Relaxed structures: P63mc ZnO(10-10) on P-3m1 MgO2H2(0001)

1 cell of ZnO(10-10) on 2 of MgO2H2(0001), with [1-210] along [11-20]; the film is strained by +3.9% and −3.5% in the plane and +0.1% along its normal. The learned potential PET-MAD placed the film on the substrate, for up to three pairs of terminations. DFT then relaxed up to 6 Å on each side of the interface, with the rest of the substrate held and the rest of the film rigid, and the same atoms of each slab alone.

The interface (16 H, 8 Mg, 32 O and 16 Zn atoms), relaxed in r2SCAN+rVV10:
72
Lattice="3.1197 0 0 0 5.4035 0 0 0 53.76" pbc="T T F"
H 1.571 0.891 7.203
H 0.011 3.593 7.203
O 1.565 0.896 8.158
O 0.005 3.598 8.158
Mg 1.564 2.698 9.182
Mg 0.005 5.399 9.182
O 0.007 1.796 10.228
O 1.567 4.498 10.228
H 0.002 1.798 11.187
H 1.562 4.5 11.187
H 1.56 0.901 11.808
H 0 3.602 11.808
O 1.56 0.901 12.773
O 0 3.602 12.773
Mg 0 0 13.811
Mg 1.56 2.702 13.811
O 0 1.801 14.848
O 1.56 4.503 14.848
H 0 1.801 15.813
H 1.56 4.503 15.813
H 1.56 0.901 16.382
H 0 3.602 16.382
O 1.56 0.901 17.346
O 0 3.602 17.346
Mg 0 0 18.384
Mg 1.56 2.702 18.384
O 0 1.801 19.422
O 1.56 4.503 19.422
H 0.012 1.821 20.383
H 1.548 4.485 20.382
H 1.584 0.79 21.011
H 3.109 3.765 21.008
O 1.568 0.854 21.969
O 0.001 3.655 21.963
Mg 1.564 2.68 22.903
Mg 3.118 0.011 23.103
O 3.113 1.869 23.925
O 1.546 4.656 24.266
H 0.182 2.171 24.83
H 1.523 3.92 24.928
Zn 1.503 0.614 26.055
O 1.414 2.558 26.121
O 3.051 5.264 26.973
Zn 2.979 3.278 27.055
Zn 3.021 0.581 28.832
O 3.001 2.551 28.878
Zn 1.441 3.279 29.817
O 1.46 5.257 29.791
Zn 1.45 0.556 31.639
O 1.45 2.545 31.633
Zn 3.01 3.259 32.6
O 3.01 5.247 32.607
Zn 3.009 0.556 34.441
O 3.01 2.545 34.436
Zn 1.45 3.259 35.403
O 1.45 5.247 35.41
Zn 1.45 0.556 37.244
O 1.45 2.545 37.239
Zn 3.01 3.259 38.206
O 3.01 5.247 38.212
Zn 3.009 0.556 40.047
O 3.01 2.545 40.041
Zn 1.45 3.259 41.008
O 1.45 5.247 41.015
O 1.45 2.53 42.834
Zn 1.451 0.543 42.868
Zn 3.01 3.283 43.738
O 3.011 5.245 43.823
O 3.008 2.55 45.624
Zn 3.009 0.578 45.75
Zn 1.446 3.48 46.236
O 1.449 5.275 46.577

The strained slab of P63mc ZnO(10-10) alone (16 O and 16 Zn atoms), relaxed in r2SCAN+rVV10:
32
Lattice="3.1197 0 0 0 5.4035 0 0 0 33.6" pbc="T T F"
O 1.454 2.568 6.547
Zn 1.451 0.772 6.887
Zn 3.014 3.276 7.374
O 3.012 5.247 7.501
O 3.015 2.539 9.301
Zn 3.013 0.578 9.387
Zn 1.455 3.24 10.257
O 1.453 5.227 10.291
Zn 1.454 0.553 12.115
O 1.455 2.542 12.109
Zn 3.014 3.256 13.076
O 3.014 5.244 13.083
Zn 3.014 0.553 14.918
O 3.015 2.542 14.912
Zn 1.454 3.256 15.879
O 1.454 5.244 15.886
Zn 1.454 0.553 17.72
O 1.455 2.542 17.715
Zn 3.014 3.256 18.682
O 3.014 5.244 18.688
Zn 3.014 0.553 20.523
O 3.015 2.542 20.517
Zn 1.454 3.256 21.484
O 1.454 5.244 21.491
Zn 1.455 0.54 23.344
O 1.455 2.527 23.31
Zn 3.014 3.28 24.214
O 3.015 5.242 24.299
O 3.012 2.546 26.1
Zn 3.013 0.575 26.226
Zn 1.45 3.477 26.712
O 1.454 5.272 27.053
